Relaxed structures from a DFT study of the Cu adatom on Al/Cu-terminated D513 Cu2Al3(11-20)

They can include metastable forms and reference structures, such as a clean host or a free molecule. Learned potentials proposed many of the starting structures, and made any amorphous part.

A slab (Al60Cu41), relaxed in r2SCAN with the first 40 atoms held:
101
Lattice="9.9833 -7.1044 0 9.9833 7.1044 0 0 0 23" pbc="T T F"
Al 6.74 -4.736 6.5
Cu 9.186 -4.736 6.5
Al 11.732 -4.736 6.5
Cu 5.789 -2.368 6.5
Al 8.235 -2.368 6.5
Cu 10.78 -2.368 6.5
Al 13.227 -2.368 6.5
Cu 15.772 -2.368 6.5
Al 0 0 6.5
Al 4.992 0 6.5
Al 9.983 0 6.5
Al 14.975 0 6.5
Cu 4.195 2.368 6.5
Al 6.74 2.368 6.5
Cu 9.186 2.368 6.5
Al 11.732 2.368 6.5
Cu 14.178 2.368 6.5
Al 8.235 4.736 6.5
Cu 10.78 4.736 6.5
Al 13.227 4.736 6.5
Cu 10.78 -5.92 8.551
Al 4.992 -3.552 8.551
Al 9.983 -3.552 8.551
Al 1.748 -1.184 8.551
Cu 4.195 -1.184 8.551
Al 6.74 -1.184 8.551
Cu 9.186 -1.184 8.551
Al 11.732 -1.184 8.551
Cu 14.178 -1.184 8.551
Al 16.723 -1.184 8.551
Al 3.243 1.184 8.551
Cu 5.789 1.184 8.551
Al 8.235 1.184 8.551
Cu 10.78 1.184 8.551
Al 13.227 1.184 8.551
Cu 15.772 1.184 8.551
Al 18.218 1.184 8.551
Al 4.992 3.552 8.551
Al 9.983 3.552 8.551
Cu 9.186 5.92 8.551
Al 9.986 -7.099 10.627
Al 11.751 -4.761 10.648
Cu 10.739 -2.393 10.633
Cu 15.746 -2.389 10.634
Al 13.218 -2.349 10.645
Al 4.99 -0.006 10.627
Al 9.976 0.002 10.631
Al 14.983 -0.001 10.631
Al 6.754 2.345 10.647
Al 11.741 2.349 10.646
Cu 4.227 2.38 10.648
Cu 9.212 2.39 10.633
Cu 14.219 2.393 10.633
Cu 10.748 4.724 10.648
Al 8.221 4.76 10.646
Al 13.208 4.761 10.648
Al 6.762 -4.76 10.655
Cu 9.227 -4.715 10.66
Cu 5.748 -2.39 10.66
Al 8.213 -2.344 10.655
Cu 10.746 -5.939 12.695
Al 14.966 -3.542 12.725
Cu 4.229 -1.165 12.695
Al 11.728 -1.232 12.706
Cu 9.21 -1.146 12.701
Cu 14.205 -1.141 12.688
Cu 5.751 1.145 12.694
Cu 10.754 1.141 12.689
Cu 15.749 1.146 12.701
Al 13.23 1.232 12.706
Al 9.993 3.542 12.725
Cu 9.224 5.959 12.694
Al 9.99 -3.532 12.758
Al 1.758 -1.189 12.788
Al 6.743 -1.204 12.794
Al 16.725 -1.196 12.78
Al 3.234 1.189 12.788
Al 8.233 1.196 12.78
Al 18.216 1.204 12.793
Al 14.969 3.532 12.758
Cu 15.757 -2.417 14.742
Cu 9.202 2.418 14.742
Al 6.721 -4.749 14.829
Cu 9.247 -4.718 14.779
Al 11.732 -4.684 14.794
Cu 5.728 -2.386 14.779
Al 8.255 -2.355 14.829
Cu 10.757 -2.315 14.777
Cu 12.479 0 14.795
Cu 14.201 2.316 14.777
Cu 4.265 2.381 14.761
Al 6.733 2.371 14.8
Al 8.243 4.735 14.8
Cu 10.71 4.724 14.761
Al 13.227 4.685 14.795
Al 9.977 -7.096 14.926
Al 13.296 -2.37 14.871
Al 4.998 -0.008 14.926
Al 11.662 2.37 14.872
Al 15.028 -0.051 14.961
Al 9.929 0.052 14.961

A slab (Al60Cu41), relaxed in r2SCAN with the first 40 atoms held:
101
Lattice="9.9833 -7.1044 0 9.9833 7.1044 0 0 0 23" pbc="T T F"
Al 6.74 -4.736 6.5
Cu 9.186 -4.736 6.5
Al 11.732 -4.736 6.5
Cu 5.789 -2.368 6.5
Al 8.235 -2.368 6.5
Cu 10.78 -2.368 6.5
Al 13.227 -2.368 6.5
Cu 15.772 -2.368 6.5
Al 0 0 6.5
Al 4.992 0 6.5
Al 9.983 0 6.5
Al 14.975 0 6.5
Cu 4.195 2.368 6.5
Al 6.74 2.368 6.5
Cu 9.186 2.368 6.5
Al 11.732 2.368 6.5
Cu 14.178 2.368 6.5
Al 8.235 4.736 6.5
Cu 10.78 4.736 6.5
Al 13.227 4.736 6.5
Cu 10.78 -5.92 8.551
Al 4.992 -3.552 8.551
Al 9.983 -3.552 8.551
Al 1.748 -1.184 8.551
Cu 4.195 -1.184 8.551
Al 6.74 -1.184 8.551
Cu 9.186 -1.184 8.551
Al 11.732 -1.184 8.551
Cu 14.178 -1.184 8.551
Al 16.723 -1.184 8.551
Al 3.243 1.184 8.551
Cu 5.789 1.184 8.551
Al 8.235 1.184 8.551
Cu 10.78 1.184 8.551
Al 13.227 1.184 8.551
Cu 15.772 1.184 8.551
Al 18.218 1.184 8.551
Al 4.992 3.552 8.551
Al 9.983 3.552 8.551
Cu 9.186 5.92 8.551
Al 6.758 -4.759 10.648
Al 11.751 -4.754 10.637
Cu 9.22 -4.724 10.648
Cu 5.759 -2.385 10.643
Cu 10.75 -2.381 10.642
Cu 15.742 -2.382 10.649
Al 8.221 -2.348 10.646
Al 13.212 -2.346 10.643
Al 4.991 -0.002 10.618
Al 9.981 0.003 10.618
Al 14.977 0 10.623
Al 6.756 2.346 10.646
Al 11.747 2.345 10.645
Cu 4.229 2.382 10.643
Cu 9.217 2.385 10.646
Cu 14.211 2.383 10.642
Al 13.214 4.756 10.643
Al 9.975 7.098 10.632
Cu 10.747 4.722 10.659
Al 8.221 4.763 10.657
Cu 10.756 -5.936 12.667
Al 4.997 -3.552 12.724
Al 9.984 -3.54 12.72
Cu 14.209 -1.156 12.684
Cu 4.232 -1.147 12.685
Cu 9.222 -1.142 12.688
Cu 5.753 1.145 12.683
Cu 10.744 1.146 12.684
Cu 15.74 1.152 12.693
Al 4.989 3.546 12.723
Al 9.982 3.54 12.731
Cu 9.227 5.95 12.739
Al 1.766 -1.19 12.765
Al 6.747 -1.197 12.773
Al 11.739 -1.194 12.777
Al 16.723 -1.184 12.778
Al 3.238 1.2 12.78
Al 8.224 1.191 12.772
Al 13.222 1.19 12.766
Al 18.214 1.202 12.789
Cu 14.251 2.371 14.749
Cu 10.772 4.691 14.728
Al 6.737 -4.718 14.806
Cu 9.243 -4.669 14.755
Al 11.727 -4.704 14.804
Cu 5.731 -2.38 14.757
Cu 10.711 -2.378 14.756
Al 13.222 -2.363 14.813
Cu 15.678 -2.401 14.75
Al 8.238 -2.346 14.816
Al 6.715 2.328 14.82
Al 11.738 2.338 14.806
Cu 4.249 2.389 14.759
Cu 9.247 2.357 14.758
Al 8.179 4.658 14.752
Al 13.255 4.709 14.791
Al 10.051 -7.01 14.88
Al 4.981 -0.003 14.917
Al 9.993 -0.003 14.927
Al 14.973 -0.008 14.916
Cu 9.531 5.554 16.533

A slab (Al60Cu41), relaxed in r2SCAN with the first 40 atoms held:
101
Lattice="9.9833 -7.1044 0 9.9833 7.1044 0 0 0 23" pbc="T T F"
Al 6.74 -4.736 6.5
Cu 9.186 -4.736 6.5
Al 11.732 -4.736 6.5
Cu 5.789 -2.368 6.5
Al 8.235 -2.368 6.5
Cu 10.78 -2.368 6.5
Al 13.227 -2.368 6.5
Cu 15.772 -2.368 6.5
Al 0 0 6.5
Al 4.992 0 6.5
Al 9.983 0 6.5
Al 14.975 0 6.5
Cu 4.195 2.368 6.5
Al 6.74 2.368 6.5
Cu 9.186 2.368 6.5
Al 11.732 2.368 6.5
Cu 14.178 2.368 6.5
Al 8.235 4.736 6.5
Cu 10.78 4.736 6.5
Al 13.227 4.736 6.5
Cu 10.78 -5.92 8.551
Al 4.992 -3.552 8.551
Al 9.983 -3.552 8.551
Al 1.748 -1.184 8.551
Cu 4.195 -1.184 8.551
Al 6.74 -1.184 8.551
Cu 9.186 -1.184 8.551
Al 11.732 -1.184 8.551
Cu 14.178 -1.184 8.551
Al 16.723 -1.184 8.551
Al 3.243 1.184 8.551
Cu 5.789 1.184 8.551
Al 8.235 1.184 8.551
Cu 10.78 1.184 8.551
Al 13.227 1.184 8.551
Cu 15.772 1.184 8.551
Al 18.218 1.184 8.551
Al 4.992 3.552 8.551
Al 9.983 3.552 8.551
Cu 9.186 5.92 8.551
Al 9.99 -7.096 10.627
Al 6.752 -4.747 10.634
Cu 9.219 -4.714 10.647
Cu 5.759 -2.379 10.65
Cu 10.748 -2.391 10.647
Al 13.215 -2.357 10.634
Cu 15.74 -2.388 10.643
Al 4.992 0 10.628
Al 9.977 -0.008 10.627
Al 14.975 0 10.606
Cu 4.225 2.379 10.65
Cu 9.22 2.376 10.647
Al 11.748 2.356 10.633
Cu 14.21 2.388 10.643
Al 8.219 4.748 10.633
Cu 10.747 4.728 10.647
Al 11.745 -4.768 10.666
Al 8.222 -2.336 10.666
Al 6.755 2.342 10.651
Al 13.212 4.763 10.651
Cu 10.739 -5.957 12.738
Al 4.997 -3.554 12.728
Al 9.983 -3.552 12.745
Al 14.97 -3.55 12.728
Cu 4.232 -1.153 12.695
Al 11.764 -1.158 12.705
Cu 9.227 -1.148 12.737
Cu 14.225 -1.141 12.667
Cu 15.725 1.141 12.667
Cu 5.752 1.153 12.695
Cu 10.749 1.168 12.662
Al 18.186 1.158 12.704
Al 9.983 3.552 12.726
Cu 9.218 5.936 12.662
Al 1.755 -1.2 12.791
Al 6.751 -1.189 12.798
Al 16.731 -1.213 12.774
Al 3.233 1.19 12.798
Al 8.229 1.2 12.791
Al 13.219 1.213 12.774
Cu 9.178 -4.883 14.684
Cu 10.789 -2.222 14.685
Al 6.712 -4.762 14.787
Al 11.708 -4.687 14.829
Cu 5.738 -2.395 14.764
Al 8.259 -2.418 14.83
Cu 15.714 -2.384 14.76
Al 13.255 -2.342 14.788
Cu 4.246 2.395 14.764
Al 6.727 2.375 14.817
Cu 9.243 2.411 14.768
Al 11.726 2.372 14.809
Cu 14.236 2.384 14.76
Al 8.241 4.733 14.809
Cu 10.724 4.694 14.768
Al 13.24 4.729 14.817
Al 4.992 0 14.922
Al 14.975 0 14.91
Al 9.997 0.075 14.919
Al 9.969 7.029 14.919
Cu 9.985 -3.554 16.41

A slab (Al60Cu41), relaxed in r2SCAN with the first 40 atoms held:
101
Lattice="9.9833 -7.1044 0 9.9833 7.1044 0 0 0 23" pbc="T T F"
Al 6.74 -4.736 6.5
Cu 9.186 -4.736 6.5
Al 11.732 -4.736 6.5
Cu 5.789 -2.368 6.5
Al 8.235 -2.368 6.5
Cu 10.78 -2.368 6.5
Al 13.227 -2.368 6.5
Cu 15.772 -2.368 6.5
Al 0 0 6.5
Al 4.992 0 6.5
Al 9.983 0 6.5
Al 14.975 0 6.5
Cu 4.195 2.368 6.5
Al 6.74 2.368 6.5
Cu 9.186 2.368 6.5
Al 11.732 2.368 6.5
Cu 14.178 2.368 6.5
Al 8.235 4.736 6.5
Cu 10.78 4.736 6.5
Al 13.227 4.736 6.5
Cu 10.78 -5.92 8.551
Al 4.992 -3.552 8.551
Al 9.983 -3.552 8.551
Al 1.748 -1.184 8.551
Cu 4.195 -1.184 8.551
Al 6.74 -1.184 8.551
Cu 9.186 -1.184 8.551
Al 11.732 -1.184 8.551
Cu 14.178 -1.184 8.551
Al 16.723 -1.184 8.551
Al 3.243 1.184 8.551
Cu 5.789 1.184 8.551
Al 8.235 1.184 8.551
Cu 10.78 1.184 8.551
Al 13.227 1.184 8.551
Cu 15.772 1.184 8.551
Al 18.218 1.184 8.551
Al 4.992 3.552 8.551
Al 9.983 3.552 8.551
Cu 9.186 5.92 8.551
Al 9.979 -7.098 10.625
Al 6.754 -4.757 10.633
Al 11.739 -4.758 10.642
Cu 9.218 -4.707 10.643
Cu 5.765 -2.389 10.632
Al 8.226 -2.345 10.643
Al 5.003 -0.003 10.628
Al 9.979 0.007 10.627
Al 14.966 -0.011 10.629
Al 11.75 2.349 10.64
Cu 4.237 2.391 10.637
Cu 14.209 2.38 10.645
Cu 10.741 4.715 10.635
Al 13.221 4.756 10.638
Cu 10.75 -2.38 10.653
Cu 15.733 -2.392 10.658
Al 13.207 -2.345 10.658
Al 6.762 2.337 10.653
Cu 9.224 2.39 10.658
Al 8.213 4.758 10.651
Cu 10.73 -6.011 12.704
Al 4.998 -3.55 12.713
Al 10.05 -3.563 12.749
Al 1.771 -1.223 12.708
Cu 14.214 -1.173 12.704
Cu 4.24 -1.139 12.689
Cu 9.233 -1.149 12.685
Cu 5.756 1.131 12.706
Cu 15.736 1.136 12.688
Al 3.232 1.244 12.705
Cu 10.744 1.191 12.682
Cu 9.223 5.961 12.693
Al 6.76 -1.212 12.758
Al 11.746 -1.161 12.798
Al 16.73 -1.204 12.788
Al 8.23 1.191 12.787
Al 13.221 1.199 12.786
Al 18.208 1.211 12.755
Al 4.997 3.523 12.76
Al 9.984 3.583 12.756
Cu 11.742 -4.573 14.488
Cu 9.222 -4.685 14.721
Cu 5.788 -2.436 14.726
Al 6.754 -4.752 14.797
Al 13.194 -2.511 14.781
Al 3.33 -2.36 14.832
Al 8.254 -2.384 14.793
Cu 15.692 -2.385 14.768
Cu 10.697 -2.31 14.756
Cu 4.256 2.259 14.787
Al 6.735 2.375 14.816
Cu 9.252 2.39 14.764
Al 11.736 2.437 14.796
Cu 14.264 2.378 14.755
Al 8.248 4.743 14.822
Cu 10.777 4.819 14.765
Al 9.99 0.029 14.919
Al 14.968 -0.016 14.922
Al 5.132 -0.086 14.981
Al 19.714 0.04 14.97
Al 2.423 0.225 15.174

A slab (Al60Cu41), relaxed in r2SCAN with the first 40 atoms held:
101
Lattice="9.9833 -7.1044 0 9.9833 7.1044 0 0 0 23" pbc="T T F"
Al 6.74 -4.736 6.5
Cu 9.186 -4.736 6.5
Al 11.732 -4.736 6.5
Cu 5.789 -2.368 6.5
Al 8.235 -2.368 6.5
Cu 10.78 -2.368 6.5
Al 13.227 -2.368 6.5
Cu 15.772 -2.368 6.5
Al 0 0 6.5
Al 4.992 0 6.5
Al 9.983 0 6.5
Al 14.975 0 6.5
Cu 4.195 2.368 6.5
Al 6.74 2.368 6.5
Cu 9.186 2.368 6.5
Al 11.732 2.368 6.5
Cu 14.178 2.368 6.5
Al 8.235 4.736 6.5
Cu 10.78 4.736 6.5
Al 13.227 4.736 6.5
Cu 10.78 -5.92 8.551
Al 4.992 -3.552 8.551
Al 9.983 -3.552 8.551
Al 1.748 -1.184 8.551
Cu 4.195 -1.184 8.551
Al 6.74 -1.184 8.551
Cu 9.186 -1.184 8.551
Al 11.732 -1.184 8.551
Cu 14.178 -1.184 8.551
Al 16.723 -1.184 8.551
Al 3.243 1.184 8.551
Cu 5.789 1.184 8.551
Al 8.235 1.184 8.551
Cu 10.78 1.184 8.551
Al 13.227 1.184 8.551
Cu 15.772 1.184 8.551
Al 18.218 1.184 8.551
Al 4.992 3.552 8.551
Al 9.983 3.552 8.551
Cu 9.186 5.92 8.551
Al 9.979 -7.098 10.625
Al 6.754 -4.757 10.633
Al 11.739 -4.757 10.642
Cu 9.218 -4.707 10.643
Cu 5.766 -2.389 10.632
Al 8.226 -2.345 10.644
Al 5.003 -0.003 10.628
Al 9.979 0.007 10.627
Al 14.966 -0.011 10.629
Al 11.75 2.349 10.64
Cu 4.237 2.392 10.637
Cu 14.209 2.38 10.645
Cu 10.741 4.715 10.635
Al 13.221 4.756 10.638
Cu 10.75 -2.379 10.653
Cu 15.733 -2.392 10.658
Al 13.207 -2.345 10.657
Al 6.762 2.338 10.653
Cu 9.223 2.39 10.657
Al 8.213 4.758 10.651
Cu 10.729 -6.01 12.704
Al 4.998 -3.55 12.713
Al 10.05 -3.563 12.75
Al 1.771 -1.223 12.708
Cu 14.214 -1.172 12.705
Cu 4.24 -1.138 12.689
Cu 9.233 -1.149 12.685
Cu 5.755 1.132 12.706
Cu 15.736 1.137 12.688
Al 3.231 1.244 12.705
Cu 10.744 1.191 12.682
Cu 9.222 5.961 12.693
Al 6.76 -1.212 12.758
Al 11.746 -1.161 12.798
Al 16.73 -1.204 12.788
Al 8.23 1.191 12.787
Al 13.22 1.199 12.786
Al 18.208 1.212 12.755
Al 4.997 3.523 12.76
Al 9.983 3.582 12.756
Cu 11.742 -4.571 14.489
Cu 9.221 -4.685 14.721
Cu 5.788 -2.435 14.726
Al 6.754 -4.751 14.797
Al 13.194 -2.51 14.782
Al 3.33 -2.36 14.832
Al 8.254 -2.383 14.793
Cu 15.692 -2.385 14.768
Cu 10.697 -2.31 14.755
Cu 4.255 2.26 14.787
Al 6.734 2.376 14.816
Cu 9.251 2.391 14.765
Al 11.736 2.437 14.796
Cu 14.263 2.378 14.754
Al 8.248 4.744 14.822
Cu 10.776 4.818 14.765
Al 9.99 0.03 14.919
Al 14.969 -0.015 14.922
Al 5.132 -0.085 14.981
Al 19.714 0.04 14.97
Al 2.422 0.226 15.174

A slab (Al60Cu41), relaxed in r2SCAN with the first 40 atoms held:
101
Lattice="9.9833 -7.1044 0 9.9833 7.1044 0 0 0 23" pbc="T T F"
Al 6.74 -4.736 6.5
Cu 9.186 -4.736 6.5
Al 11.732 -4.736 6.5
Cu 5.789 -2.368 6.5
Al 8.235 -2.368 6.5
Cu 10.78 -2.368 6.5
Al 13.227 -2.368 6.5
Cu 15.772 -2.368 6.5
Al 0 0 6.5
Al 4.992 0 6.5
Al 9.983 0 6.5
Al 14.975 0 6.5
Cu 4.195 2.368 6.5
Al 6.74 2.368 6.5
Cu 9.186 2.368 6.5
Al 11.732 2.368 6.5
Cu 14.178 2.368 6.5
Al 8.235 4.736 6.5
Cu 10.78 4.736 6.5
Al 13.227 4.736 6.5
Cu 10.78 -5.92 8.551
Al 4.992 -3.552 8.551
Al 9.983 -3.552 8.551
Al 1.748 -1.184 8.551
Cu 4.195 -1.184 8.551
Al 6.74 -1.184 8.551
Cu 9.186 -1.184 8.551
Al 11.732 -1.184 8.551
Cu 14.178 -1.184 8.551
Al 16.723 -1.184 8.551
Al 3.243 1.184 8.551
Cu 5.789 1.184 8.551
Al 8.235 1.184 8.551
Cu 10.78 1.184 8.551
Al 13.227 1.184 8.551
Cu 15.772 1.184 8.551
Al 18.218 1.184 8.551
Al 4.992 3.552 8.551
Al 9.983 3.552 8.551
Cu 9.186 5.92 8.551
Al 6.759 -4.754 10.642
Al 11.749 -4.762 10.639
Cu 5.756 -2.38 10.646
Al 13.209 -2.342 10.639
Al 4.995 0.003 10.622
Al 9.98 -0.003 10.622
Al 14.986 0.005 10.608
Al 19.955 -0.005 10.608
Cu 9.219 2.38 10.646
Cu 14.212 2.389 10.649
Cu 10.746 4.715 10.649
Al 8.216 4.754 10.642
Cu 9.226 -4.716 10.657
Cu 10.746 -2.392 10.661
Cu 15.733 -2.388 10.657
Al 8.219 -2.348 10.651
Al 6.756 2.348 10.651
Al 11.748 2.344 10.652
Cu 4.229 2.392 10.661
Al 13.21 4.761 10.652
Cu 10.734 -5.978 12.657
Al 4.996 -3.543 12.731
Cu 9.214 -1.15 12.688
Cu 4.229 -1.14 12.694
Cu 14.224 -1.126 12.657
Cu 10.746 1.14 12.694
Cu 5.761 1.15 12.688
Cu 15.738 1.16 12.669
Al 9.979 3.543 12.731
Cu 9.22 5.945 12.669
Al 10.003 -3.551 12.765
Al 14.956 -3.553 12.765
Al 1.753 -1.199 12.79
Al 6.749 -1.195 12.784
Al 11.727 -1.202 12.765
Al 16.739 -1.193 12.768
Al 3.248 1.202 12.765
Al 8.226 1.195 12.784
Al 13.222 1.199 12.79
Al 18.203 1.193 12.768
Al 11.658 -4.953 14.75
Al 6.723 -4.715 14.808
Cu 9.206 -4.731 14.762
Cu 5.724 -2.371 14.763
Al 8.255 -2.366 14.814
Cu 10.764 -2.421 14.847
Cu 15.752 -2.373 14.762
Al 13.301 -2.151 14.751
Cu 4.211 2.422 14.847
Al 6.72 2.366 14.814
Cu 9.251 2.371 14.763
Al 11.723 2.367 14.815
Cu 14.237 2.401 14.759
Al 8.252 4.715 14.808
Cu 10.722 4.703 14.759
Al 13.235 4.738 14.815
Al 4.997 0.019 14.919
Al 9.978 -0.019 14.919
Al 15.064 0.04 14.907
Al 19.878 -0.04 14.907
Cu 12.479 -3.552 16.407
